Relaxed surfaces of Te5Sb (C2221)

Miller indices refer to the conventional cell with roughly a = 14.6 Å, b = 4.4 Å, c = 26.4 Å. A slab's termination, or an adsorbate's site, needn't be the most stable one. Unless it was free, the lattice is the bulk crystal's, which may come from another functional.

A (316) slab (20 Sb and 100 Te atoms), relaxed in r2SCAN+D4 with the first 41 atoms held:
120
Lattice="9.9309 0 0 -2.1859 32.8707 0 0 0 27.5229" pbc="T T F"
Te -1.377 30.657 11.515
Te 2.328 30.045 11.555
Te 2.643 25.68 11.847
Te 5.086 30.34 11.935
Te -0.658 20.811 12.024
Te 5.448 25.55 12.017
Te 6.217 4.331 12.083
Te 8.678 17.03 12.234
Te 2.383 5.503 12.369
Sb 5.739 17.265 12.401
Sb 9.037 5.05 12.491
Sb 6.453 21.402 12.601
Te -0.732 25.713 12.575
Te 3.176 21.411 13.07
Te 2.138 12.382 13.19
Te 2.588 17.635 13.274
Te -0.62 12.828 13.368
Te -1.266 32.398 13.655
Te 5.843 12.514 13.789
Sb 1.673 32.624 13.834
Te 7.01 0.695 13.947
Te 3.057 7.621 14.006
Te 9.237 8.202 14.007
Te 5.608 28.681 14.146
Te 5.862 7.494 14.178
Te -0.618 28.069 14.186
Te -0.303 23.704 14.478
Te 2.502 23.574 14.648
Te 2.14 28.364 14.565
Te 3.271 2.355 14.714
Te 6.327 18.835 14.655
Te 5.732 15.054 14.865
Te 9.368 3.527 14.999
Sb 2.793 15.289 15.032
Sb 6.091 3.074 15.121
Sb 3.507 19.426 15.232
Te 6.253 23.737 15.206
Te 0.23 19.435 15.7
Te 9.123 10.406 15.821
Te -0.358 15.659 15.905
Te 6.365 10.852 15.998
Te 5.275 29.715 7.472
Sb 1.315 20.949 7.768
Sb 1.774 25.129 7.765
Te -1.388 21.576 8.001
Te -0.977 25.441 7.973
Te 7.041 3.026 8.239
Te 8.239 16.053 8.224
Te 1.8 16.434 8.511
Te 5.477 16.229 8.582
Sb -0.205 3.397 8.667
Te 5.54 7.988 8.684
Te 4.196 5.634 8.772
Te 2.183 11.313 8.918
Te 4.877 11.849 8.884
Te 1.24 32.83 8.883
Te 8.471 11.741 9.184
Te 5.775 27.672 9.2
Te 5.167 31.883 9.194
Te 9.394 6.14 9.291
Te -1.549 32.39 9.333
Te 2.181 22.989 9.591
Te -1.391 27.73 9.624
Te 1.611 18.95 9.844
Te 2.239 27.498 9.782
Sb 2.048 7.017 10.009
Sb 8.49 18.808 10.017
Sb -0.886 23.281 10.303
Te 5.016 14.19 10.418
Te 6.047 23.373 10.362
Te 1.79 14.692 10.631
Te 5.56 19.613 10.601
Te 8.738 14.23 10.8
Te 3.84 1.726 10.932
Sb 6.755 1.797 11.001
Te 8.537 9.78 11.22
Te 5.86 8.99 11.297
Te 0.022 2.596 11.402
Te 2.072 10.164 11.417
Te 3.211 10.544 16.218
Te 5.928 30.487 16.26
Sb -0.842 30.619 16.373
Te 2.064 31.409 16.461
Te -0.208 5.678 16.738
Te 5.969 6.193 16.75
Te 2.445 26.634 16.809
Te 3.141 5.663 16.855
Te 6.246 26.056 16.985
Te 6.791 21.758 17.056
Te 3.416 16.972 17.183
Te -0.396 26.32 17.208
Te 0.535 0.353 17.358
Te -0.344 21.712 17.392
Te 2.438 13.088 17.596
Sb 3.525 1.248 17.686
Te 6.522 1.607 17.698
Sb 0.634 17.461 17.83
Te 3.197 21.835 17.808
Sb -0.728 13.609 17.953
Te 7.148 17.334 18.006
Te 6.359 8.741 18.53
Te 0.007 9.386 18.451
Te 3.709 9.378 18.697
Sb 5.899 28.953 18.675
Te 3.078 28.864 18.929
Te 3.121 3.897 18.97
Te 9.582 4.057 19.023
Te 6.713 14.815 19.008
Te -0.773 29.629 19.124
Te -0.328 24.475 19.209
Te 3.206 24.201 19.29
Te 5.974 24.716 19.334
Te 6.833 3.797 19.364
Te 1.085 14.794 19.645
Te 3.61 19.735 19.597
Te 6.316 19.247 19.84
Te 8.205 10.815 19.906
Sb -1.304 32.258 20.021
Te 4.662 31.017 20.068
Te 3.471 0.344 20.437

A (117) slab (16 Sb and 80 Te atoms), relaxed in r2SCAN+D4 with the first 41 atoms held:
96
Lattice="7.721 0 0 1.1203 39.6018 0 0 0 27.7246" pbc="T T F"
Te 0.35 1.623 11.517
Te 4.006 10.01 11.526
Sb 3.418 20.131 11.568
Te 8.306 35.407 11.615
Te 5.201 15.514 11.699
Te 5.757 34.305 11.973
Sb 6.544 39.354 12.08
Te 1.679 14.295 12.159
Te 2.118 4.878 12.501
Sb 3.072 24.207 12.534
Te 0.465 9.359 12.726
Te 3.882 38.231 12.691
Te 4.445 29.125 12.757
Te 2.235 33.704 13.129
Te 6.851 13.809 13.21
Te 4.817 17.706 13.334
Te 0.903 27.856 13.261
Sb 7.032 3.392 13.433
Te 0.77 19.349 13.357
Te 4.526 1.877 13.681
Te 5.372 7.595 13.672
Te 4.315 21.468 13.868
Te 7.986 23.104 13.898
Te 5.995 27.109 13.927
Te 2.743 6.845 14.335
Te 7.929 38.059 14.325
Sb 2.155 16.966 14.376
Te 7.043 32.241 14.424
Te 3.938 12.349 14.508
Te 4.494 31.14 14.781
Sb 5.281 36.189 14.889
Te 0.416 11.129 14.967
Te 0.855 1.713 15.309
Sb 1.809 21.041 15.342
Te 6.923 6.194 15.535
Te 2.619 35.065 15.5
Te 3.182 25.96 15.566
Te 5.588 10.643 16.019
Te 7.361 24.691 16.069
Sb 5.769 0.227 16.242
Te 7.228 16.184 16.166
Te 6.332 35.558 7.563
Te 3.155 25.676 7.682
Te 3.42 0.355 7.794
Te 2.641 29.487 8.305
Te 7.661 33.335 8.359
Te 1.46 4.836 8.583
Te 2.218 38.618 8.746
Sb 4.364 23.287 8.823
Te 6.377 18.657 8.864
Sb 6.884 3.014 9.309
Te 7.052 37.402 9.503
Te 3.45 7.943 9.824
Sb 3.865 27.357 9.759
Te 5.737 32.236 10.008
Te 4.038 1.739 10.067
Te 2.375 12.369 10.342
Te 7.527 16.757 10.442
Te 2.037 22.581 10.413
Te 3.43 36.739 10.406
Te 6.074 20.877 10.453
Te 2.082 31.026 10.498
Sb 0.775 6.545 10.609
Te 6.684 10.6 10.781
Te 5.557 24.633 10.932
Te 5.843 4.983 10.975
Te 1.459 26.334 10.97
Te 7.357 30.028 11.387
Te 1.005 30.437 15.888
Te 3.626 14.542 16.156
Te 4.251 4.648 16.406
Te 6.818 19.926 16.448
Te 4.303 38.303 16.531
Te 3.09 18.286 16.671
Te 4.973 23.618 16.989
Te 1.525 3.68 17.142
Te 6.643 35.015 17.256
Sb 1.235 13.56 17.38
Te 5.617 28.929 17.384
Sb 3.745 33.179 17.437
Te 2.953 9.42 17.452
Te 3.15 27.969 17.474
Te 7.156 8.016 17.705
Sb 0.697 17.609 18.192
Te 1.372 31.824 18.211
Te 5.7 3.21 18.311
Te 8.387 38.284 18.282
Te 6.132 21.565 18.509
Sb 5.293 36.832 18.863
Te 2.57 1.808 19.042
Te 4.828 7.376 19.042
Te 2.52 11.583 19.067
Te 3.051 35.11 19.314
Te 1.627 15.217 19.552
Te 0.213 0.74 19.985
Te 5.879 5.05 20.382

A (117) slab (16 Sb and 80 Te atoms), relaxed in r2SCAN+D4 with the first 41 atoms held:
96
Lattice="7.721 0 0 1.1203 39.6018 0 0 0 27.7246" pbc="T T F"
Te 0.35 1.623 11.517
Te 4.006 10.01 11.526
Sb 3.418 20.131 11.568
Te 8.306 35.407 11.615
Te 5.201 15.514 11.699
Te 5.757 34.305 11.973
Sb 6.544 39.354 12.08
Te 1.679 14.295 12.159
Te 2.118 4.878 12.501
Sb 3.072 24.207 12.534
Te 0.465 9.359 12.726
Te 3.882 38.231 12.691
Te 4.445 29.125 12.757
Te 2.235 33.704 13.129
Te 6.851 13.809 13.21
Te 4.817 17.706 13.334
Te 0.903 27.856 13.261
Sb 7.032 3.392 13.433
Te 0.77 19.349 13.357
Te 4.526 1.877 13.681
Te 5.372 7.595 13.672
Te 4.315 21.468 13.868
Te 7.986 23.104 13.898
Te 5.995 27.109 13.927
Te 2.743 6.845 14.335
Te 7.929 38.059 14.325
Sb 2.155 16.966 14.376
Te 7.043 32.241 14.424
Te 3.938 12.349 14.508
Te 4.494 31.14 14.781
Sb 5.281 36.189 14.889
Te 0.416 11.129 14.967
Te 0.855 1.713 15.309
Sb 1.809 21.041 15.342
Te 6.923 6.194 15.535
Te 2.619 35.065 15.5
Te 3.182 25.96 15.566
Te 5.588 10.643 16.019
Te 7.361 24.691 16.069
Sb 5.769 0.227 16.242
Te 7.228 16.184 16.166
Te 6.332 35.548 7.563
Te 3.173 25.676 7.677
Te 3.408 0.38 7.796
Te 2.65 29.485 8.312
Te 7.669 33.33 8.364
Te 1.459 4.833 8.588
Sb 4.367 23.287 8.823
Te 2.22 38.614 8.752
Te 6.349 18.648 8.864
Sb 6.883 3.013 9.309
Te 7.049 37.404 9.488
Te 3.439 7.949 9.822
Sb 3.872 27.353 9.764
Te 5.744 32.229 10.006
Te 4.034 1.746 10.076
Te 2.346 12.34 10.357
Te 7.526 16.754 10.427
Te 2.042 22.574 10.403
Te 3.441 36.738 10.404
Te 6.072 20.867 10.458
Te 2.089 31.023 10.506
Sb 0.772 6.542 10.612
Te 6.704 10.608 10.788
Te 5.557 24.63 10.943
Te 5.838 4.979 10.976
Te 1.463 26.33 10.97
Te 7.359 30.024 11.387
Te 1.039 30.451 15.83
Te 3.624 14.539 16.159
Te 4.228 4.643 16.424
Te 6.806 19.91 16.441
Te 4.303 38.304 16.534
Te 3.089 18.283 16.674
Te 4.962 23.617 16.96
Te 1.499 3.689 17.141
Te 6.642 35.009 17.251
Sb 1.223 13.575 17.373
Sb 3.743 33.171 17.42
Te 2.956 9.413 17.469
Te 3.311 27.986 17.451
Te 5.866 28.67 17.463
Te 7.178 8.002 17.709
Sb 0.696 17.614 18.192
Te 1.379 31.797 18.184
Te 5.682 3.187 18.305
Te 8.38 38.283 18.284
Te 6.093 21.548 18.493
Sb 5.29 36.823 18.862
Te 2.541 1.804 19.057
Te 4.864 7.348 19.069
Te 2.503 11.578 19.063
Te 3.047 35.1 19.302
Te 1.631 15.219 19.55
Te 0.189 0.738 19.996
Te 5.898 5.033 20.383

A (203) slab (8 Sb and 40 Te atoms), relaxed in r2SCAN+D4 with the first 18 atoms held:
48
Lattice="4.4163 0 0 2.2082 34.4008 0 0 0 25.2556" pbc="T T F"
Sb 3.861 15.809 10.518
Te 4.114 20.722 10.576
Te 1.831 24.549 10.955
Sb 2.763 3.614 11.133
Te 4.793 7.458 11.086
Te 1.901 17.745 11.54
Te 2.515 0.969 12.043
Te 4.502 26.283 12.291
Te 2.088 30.77 12.463
Te 2.088 8.897 12.793
Te 4.502 13.384 12.965
Te 0.307 4.297 13.213
Te 1.901 21.922 13.716
Sb 0.555 1.653 14.123
Te 4.793 32.209 14.17
Te 1.831 15.119 14.3
Te 4.114 18.946 14.68
Sb 3.861 23.859 14.738
Te 4.17 4.635 7.343
Te 2.505 8.564 7.359
Te 4.441 33.664 7.614
Sb 2.237 31.799 7.825
Te 4.14 17.119 8.073
Te 4.161 10.316 8.674
Te 6.209 28.065 8.786
Te 0.299 2.64 9.123
Te 1.942 14.108 9.061
Sb 1.632 19.085 9.1
Te 2.532 6.375 9.179
Te 4.522 23.094 9.27
Te 2.444 11.733 10.398
Te 3.184 32.359 10.382
Te 4.49 28.744 10.673
Te 4.49 10.923 14.582
Te 3.184 7.308 14.874
Te 2.444 27.934 14.858
Te 4.522 16.573 15.986
Te 2.507 2.626 16.133
Te 2.532 33.293 16.076
Sb 1.632 20.582 16.156
Te 1.942 25.56 16.194
Te 1.793 11.602 16.47
Te 4.161 29.351 16.582
Te 4.14 22.549 17.183
Sb 2.237 7.868 17.431
Te 4.441 6.003 17.642
Te 1.961 0.632 17.913
Te 2.505 31.103 17.896

A (102) slab (12 Sb and 60 Te atoms), relaxed in r2SCAN+D4 with the first 28 atoms held:
72
Lattice="4.4163 0 0 0 39.5801 0 0 0 29.0771" pbc="T T F"
Te 0.377 34.669 11.516
Te 1.901 9.78 12.053
Te 0.302 25.274 12.111
Sb 2.763 30.87 12.111
Te 2.328 15.847 12.378
Te 0.085 1.222 12.529
Sb 3.861 11.843 12.788
Te 2.123 21.318 12.801
Te 2.088 36.337 13
Te 4.114 6.972 13.432
Te 2.515 28.383 13.39
Te 1.831 3.13 13.603
Te 4.039 17.517 13.859
Te 1.906 13.675 14.03
Te 0.307 31.844 14.072
Te 4.296 23.89 14.463
Sb 1.653 8.804 14.674
Te 4.331 38.909 14.661
Te 2.293 19.425 14.933
Te 0.12 4.8 15.084
Te 4.109 10.867 15.409
Sb 0.555 29.357 15.351
Te 2.51 34.953 15.351
Te 2.585 25.558 15.947
Te 2.585 0.621 16.428
Te 4.109 15.312 16.966
Te 2.51 30.806 17.024
Sb 0.555 36.402 17.024
Te 4.208 4.302 7.128
Te 0.295 10.396 7.585
Sb 0.304 25.542 7.638
Te 2.465 35.21 7.666
Sb 1.683 6.381 7.931
Te 4.102 31.176 8.156
Te 1.984 1.379 8.456
Te 0.537 16.296 8.468
Te 0.31 22.918 8.555
Te 4.176 37.128 8.68
Te 2.059 12.171 8.878
Te 4.212 8.24 9.214
Te 2.494 26.368 9.319
Te 2.284 18.225 9.638
Sb 3.892 3.229 9.689
Te 2.354 33.347 9.778
Te 0.308 14.081 10.094
Te 2.465 38.816 10.14
Te 0.307 29.619 10.271
Te 1.967 5.314 10.491
Sb 2.621 23.73 10.593
Te 0.452 20.015 10.864
Te 2.287 6.734 17.188
Te 0.153 21.353 17.31
Te 4.395 26.794 17.708
Sb 1.617 17.383 17.771
Te 0.217 33.799 18.109
Te 4.305 1.926 18.238
Te 1.925 12.377 18.268
Te 4.025 8.465 18.466
Te 1.864 23.028 18.772
Te 2.548 4.21 19.049
Te 4.107 19.224 19.012
Te 2.405 37.433 19.097
Sb 3.831 14.227 19.523
Te 3.088 29.825 19.525
Te 0.138 24.935 19.798
Te 2.313 10.214 19.91
Sb 2.637 34.337 20.183
Te 1.948 16.328 20.331
Te 4.344 5.244 20.727
Te 2.029 31.71 21.195
Te 0.935 37.571 21.464
Te 0.306 35.023 22.24

A (314) slab (16 Sb and 80 Te atoms), relaxed in r2SCAN+D4 with the first 51 atoms held:
96
Lattice="9.9309 0 0 1.853 29.3935 0 0 0 29.3247" pbc="T T F"
Te 6.179 22.68 11.565
Te 10.042 3.645 11.786
Te 2.916 3.551 11.978
Te 6.627 11.893 12.215
Te 3.736 18.08 12.313
Te 6.541 17.982 12.504
Te 9.757 25.013 12.89
Te 10.292 18.242 13.024
Sb 2.766 25.268 13.026
Te 5.917 26.213 12.967
Te 6.177 6.71 13.073
Te 3.419 7.181 13.168
Te 10.366 13.32 13.359
Te 2.178 27.984 13.425
Te 8.275 29.188 13.496
Te 9.882 6.947 13.639
Sb 4.998 28.764 13.697
Sb 7.545 14.006 13.821
Te 6.701 21.444 14.038
Te 9.771 9.639 14.243
Te 10.406 20.849 14.187
Te 4.269 14.099 14.28
Sb 6.832 9.9 14.365
Te 3.233 21.207 14.507
Te 3.345 2.744 14.625
Te 7.096 2.172 14.728
Te 9.901 2.077 14.92
Te 3.681 10.42 15.157
Te 10.721 16.606 15.255
Te 3.595 16.509 15.446
Te 6.811 23.54 15.832
Te 2.971 24.74 15.909
Te 3.231 5.236 16.015
Te 7.346 16.769 15.966
Sb 9.751 23.794 15.968
Te 0.473 5.708 16.11
Te 7.42 11.847 16.301
Te 9.163 26.511 16.367
Te 5.329 27.715 16.438
Te 6.936 5.474 16.581
Sb 2.052 27.291 16.639
Sb 4.6 12.533 16.763
Te 3.755 19.971 16.98
Te 7.46 19.376 17.129
Te 6.825 8.165 17.185
Te 1.323 12.625 17.222
Sb 3.886 8.427 17.307
Te 10.218 19.734 17.449
Te 0.399 1.271 17.567
Te 4.15 0.699 17.67
Te 6.955 0.604 17.862
Te 6.141 21.307 7.246
Te 10.104 17.11 8.418
Te 2.301 24.583 8.357
Te 6.366 23.758 8.459
Te 9.443 23.883 8.83
Te 9.768 13.369 9.226
Te 6.694 19.596 9.317
Te 9.478 19.565 9.45
Te 8.793 27.722 9.896
Te 3.308 19.714 10.129
Te 2.634 26.615 10.082
Sb 5.995 26.953 10.172
Te 9.411 1.192 10.64
Te 3.282 0.14 10.659
Te 2.952 8.443 10.727
Sb 10.04 15.595 10.798
Sb 6.502 0.926 10.88
Te 2.876 11.099 11.264
Te 7.156 15.565 11.254
Te 3.428 22.266 11.292
Sb 9.965 11.4 11.369
Te 9.749 22.692 11.365
Te 6.137 4.266 11.698
Te 0.706 9.051 18.088
Te 7.821 15.187 18.179
Te 10.559 15.016 18.382
Sb 6.696 22.462 18.531
Te 3.888 22.041 18.748
Te 9.924 23.357 18.872
Te 0.286 3.72 19.006
Te 7.471 4.261 19.036
Te 4.477 10.405 19.23
Sb 8.875 25.929 19.223
Te 6.134 25.092 19.301
Te 4.034 4.005 19.355
Te 2.283 26.329 19.429
Sb 1.739 11.015 19.778
Sb 0.76 7.102 20.205
Te 3.49 6.596 20.421
Te 5.714 28.754 20.407
Te 3.006 28.74 20.548
Te 9.075 29.225 20.565
Te 7.167 2.33 21.845
Te 4.567 3.041 21.922
Te 1.743 8.881 22.057

A (314) slab (16 Sb and 80 Te atoms), relaxed in r2SCAN+D4 with the first 51 atoms held:
96
Lattice="9.9309 0 0 1.853 29.3935 0 0 0 29.3247" pbc="T T F"
Te 6.179 22.68 11.565
Te 10.042 3.645 11.786
Te 2.916 3.551 11.978
Te 6.627 11.893 12.215
Te 3.736 18.08 12.313
Te 6.541 17.982 12.504
Te 9.757 25.013 12.89
Te 10.292 18.242 13.024
Sb 2.766 25.268 13.026
Te 5.917 26.213 12.967
Te 6.177 6.71 13.073
Te 3.419 7.181 13.168
Te 10.366 13.32 13.359
Te 2.178 27.984 13.425
Te 8.275 29.188 13.496
Te 9.882 6.947 13.639
Sb 4.998 28.764 13.697
Sb 7.545 14.006 13.821
Te 6.701 21.444 14.038
Te 9.771 9.639 14.243
Te 10.406 20.849 14.187
Te 4.269 14.099 14.28
Sb 6.832 9.9 14.365
Te 3.233 21.207 14.507
Te 3.345 2.744 14.625
Te 7.096 2.172 14.728
Te 9.901 2.077 14.92
Te 3.681 10.42 15.157
Te 10.721 16.606 15.255
Te 3.595 16.509 15.446
Te 6.811 23.54 15.832
Te 2.971 24.74 15.909
Te 3.231 5.236 16.015
Te 7.346 16.769 15.966
Sb 9.751 23.794 15.968
Te 0.473 5.708 16.11
Te 7.42 11.847 16.301
Te 9.163 26.511 16.367
Te 5.329 27.715 16.438
Te 6.936 5.474 16.581
Sb 2.052 27.291 16.639
Sb 4.6 12.533 16.763
Te 3.755 19.971 16.98
Te 7.46 19.376 17.129
Te 6.825 8.165 17.185
Te 1.323 12.625 17.222
Sb 3.886 8.427 17.307
Te 10.218 19.734 17.449
Te 0.399 1.271 17.567
Te 4.15 0.699 17.67
Te 6.955 0.604 17.862
Te 6.151 21.298 7.25
Te 10.104 17.114 8.42
Te 2.357 24.525 8.385
Te 6.329 23.75 8.48
Te 9.43 23.942 8.799
Te 9.767 13.368 9.222
Te 6.687 19.59 9.324
Te 9.47 19.555 9.478
Te 8.79 27.726 9.891
Te 3.3 19.716 10.136
Te 2.663 26.584 10.089
Sb 5.983 26.946 10.168
Te 9.403 1.198 10.64
Te 3.285 0.14 10.666
Te 2.966 8.448 10.727
Sb 10.043 15.591 10.795
Sb 6.488 0.917 10.877
Te 2.877 11.104 11.256
Te 7.158 15.567 11.256
Te 3.422 22.265 11.312
Te 9.729 22.734 11.304
Sb 9.964 11.402 11.367
Te 6.159 4.263 11.737
Te 0.751 8.972 18.149
Te 7.813 15.179 18.173
Te 10.55 15 18.397
Sb 6.687 22.467 18.536
Te 3.882 22.043 18.749
Te 9.923 23.365 18.877
Te 0.266 3.73 19.007
Te 7.489 4.299 19.046
Sb 8.872 25.934 19.225
Te 4.419 10.323 19.327
Te 6.133 25.094 19.306
Te 2.279 26.346 19.438
Te 3.942 3.997 19.656
Sb 1.669 10.993 19.851
Te 3.995 6.731 20.13
Sb 1.155 7.118 20.321
Te 5.689 28.807 20.429
Te 2.983 28.767 20.55
Te 9.069 29.245 20.579
Te 7.257 2.324 21.879
Te 4.662 3.059 22.155
Te 1.292 9.075 22.184

A (116) slab (16 Sb and 80 Te atoms), relaxed in r2SCAN+D4 with the first 43 atoms held:
96
Lattice="7.721 0 0 -0.1427 36.5443 0 0 0 28.6912" pbc="T T F"
Te 5.789 4.101 11.849
Te 5.201 14.605 11.869
Te 4.445 28.257 11.877
Te 2.235 32.851 11.896
Sb 3.072 23.336 12.033
Te 4.006 9.104 12.119
Te 1.679 13.424 12.421
Te 0.903 27.03 12.477
Te 0.35 0.74 12.754
Te 0.77 18.556 13.227
Te 5.995 26.336 13.198
Te 4.817 16.916 13.33
Te 7.043 31.492 13.3
Te 0.465 8.547 13.365
Te 2.118 4.062 13.485
Te 6.851 13.02 13.506
Te 0.265 22.341 13.478
Sb 5.281 35.463 13.46
Te 4.315 20.708 13.573
Te 4.494 30.421 13.741
Te 2.619 34.39 14.155
Te 5.372 6.861 14.444
Sb 2.155 16.258 14.426
Sb 7.032 2.652 14.529
Te 4.526 1.161 14.893
Te 3.938 11.665 14.912
Te 3.182 25.317 14.921
Te 0.972 29.91 14.94
Sb 1.809 20.396 15.076
Te 2.743 6.164 15.163
Te 0.416 10.484 15.464
Te 7.361 24.09 15.52
Te 6.666 34.344 15.798
Te 4.732 23.396 16.242
Te 7.228 15.615 16.271
Te 5.78 28.552 16.343
Te 6.923 5.607 16.409
Te 3.554 13.975 16.373
Te 0.855 1.122 16.529
Te 5.588 10.08 16.549
Te 6.723 19.401 16.521
Sb 4.018 32.523 16.503
Te 3.052 17.767 16.617
Te 3.283 24.469 7.06
Te 2.68 28.311 7.446
Sb 4.387 22.187 8.411
Te 6.303 17.506 8.825
Te 5.699 31.321 9.038
Sb 3.809 26.302 9.069
Te 3.37 35.811 9.117
Te 2.133 30.094 9.446
Te 1.496 3.669 9.595
Te 2.063 21.465 9.942
Te 7.248 29.341 10.129
Te 0.997 34.609 10.169
Te 6.087 19.819 10.279
Sb 6.866 1.945 10.439
Te 1.425 25.285 10.377
Te 7.515 15.706 10.468
Te 5.564 23.635 10.473
Te 3.581 6.878 10.675
Te 2.081 11.142 10.743
Te 5.917 33.268 11.008
Te 7.226 9.898 11.204
Te 4.069 0.778 11.321
Sb 0.8 5.551 11.439
Sb 3.457 19.149 11.413
Te 3.101 27.777 17.211
Te 4.251 4.145 17.403
Te 1.326 31.356 17.386
Sb 5.704 36.344 17.532
Sb 1.188 13.086 17.708
Te 3.059 34.872 17.838
Te 1.937 22.389 17.94
Te 7.305 26.977 18.041
Te 2.988 8.987 18.079
Te 1.526 3.25 18.194
Sb 0.661 17.223 18.183
Te 7.168 7.603 18.424
Te 6.159 21.134 18.588
Te 5.325 31.743 19.024
Te 3.549 20.527 19.23
Te 3.991 26.013 19.2
Te 5.714 2.836 19.386
Te 2.548 11.271 19.512
Sb 2.575 29.765 19.486
Te 1.616 14.891 19.735
Te 1.772 24.558 19.717
Te 4.875 7.04 19.844
Te 7.112 35.033 19.757
Te 0.087 28.536 20.232
Te 2.547 1.607 20.282
Sb 3.815 33.669 20.376
Te 1.47 32.195 20.765
Te 0.161 0.679 21.287
Te 5.964 4.841 21.31

A (116) slab (16 Sb and 80 Te atoms), relaxed in r2SCAN+D4 with the first 43 atoms held:
96
Lattice="7.721 0 0 -0.1427 36.5443 0 0 0 28.6912" pbc="T T F"
Te 5.789 4.101 11.849
Te 5.201 14.605 11.869
Te 4.445 28.257 11.877
Te 2.235 32.851 11.896
Sb 3.072 23.336 12.033
Te 4.006 9.104 12.119
Te 1.679 13.424 12.421
Te 0.903 27.03 12.477
Te 0.35 0.74 12.754
Te 0.77 18.556 13.227
Te 5.995 26.336 13.198
Te 4.817 16.916 13.33
Te 7.043 31.492 13.3
Te 0.465 8.547 13.365
Te 2.118 4.062 13.485
Te 6.851 13.02 13.506
Te 0.265 22.341 13.478
Sb 5.281 35.463 13.46
Te 4.315 20.708 13.573
Te 4.494 30.421 13.741
Te 2.619 34.39 14.155
Te 5.372 6.861 14.444
Sb 2.155 16.258 14.426
Sb 7.032 2.652 14.529
Te 4.526 1.161 14.893
Te 3.938 11.665 14.912
Te 3.182 25.317 14.921
Te 0.972 29.91 14.94
Sb 1.809 20.396 15.076
Te 2.743 6.164 15.163
Te 0.416 10.484 15.464
Te 7.361 24.09 15.52
Te 6.666 34.344 15.798
Te 4.732 23.396 16.242
Te 7.228 15.615 16.271
Te 5.78 28.552 16.343
Te 6.923 5.607 16.409
Te 3.554 13.975 16.373
Te 0.855 1.122 16.529
Te 5.588 10.08 16.549
Te 6.723 19.401 16.521
Sb 4.018 32.523 16.503
Te 3.052 17.767 16.617
Te 3.295 24.468 7.065
Te 2.681 28.308 7.45
Sb 4.388 22.18 8.419
Te 6.298 17.495 8.836
Te 5.694 31.325 9.044
Sb 3.812 26.301 9.074
Te 3.358 35.808 9.108
Te 2.144 30.094 9.45
Te 1.482 3.716 9.596
Te 2.067 21.472 9.96
Te 7.25 29.351 10.126
Te 0.993 34.603 10.17
Te 6.089 19.813 10.283
Sb 6.873 1.957 10.441
Te 1.423 25.287 10.374
Te 7.505 15.697 10.492
Te 5.565 23.633 10.478
Te 3.44 6.946 10.568
Te 2.364 11.33 10.779
Te 5.909 33.27 11.023
Te 4.066 0.775 11.31
Te 6.713 9.649 11.338
Sb 3.47 19.126 11.426
Sb 0.732 5.556 11.471
Te 3.094 27.763 17.187
Te 4.242 4.143 17.409
Te 1.316 31.363 17.377
Sb 5.708 36.349 17.53
Sb 1.18 13.098 17.695
Te 3.058 34.87 17.837
Te 1.929 22.389 17.941
Te 7.309 26.979 18.038
Te 2.964 8.957 18.088
Te 1.503 3.257 18.196
Sb 0.667 17.21 18.193
Te 7.187 7.585 18.431
Te 6.154 21.134 18.585
Te 5.318 31.733 19.025
Te 3.544 20.536 19.236
Te 3.989 26.015 19.188
Te 5.698 2.825 19.387
Te 2.528 11.252 19.498
Sb 2.56 29.773 19.471
Te 1.628 14.891 19.733
Te 1.768 24.563 19.712
Te 7.106 35.033 19.761
Te 4.886 7.024 19.853
Te 0.081 28.536 20.233
Te 2.53 1.605 20.285
Sb 3.82 33.67 20.371
Te 1.474 32.184 20.764
Te 0.151 0.677 21.299
Te 5.953 4.827 21.32
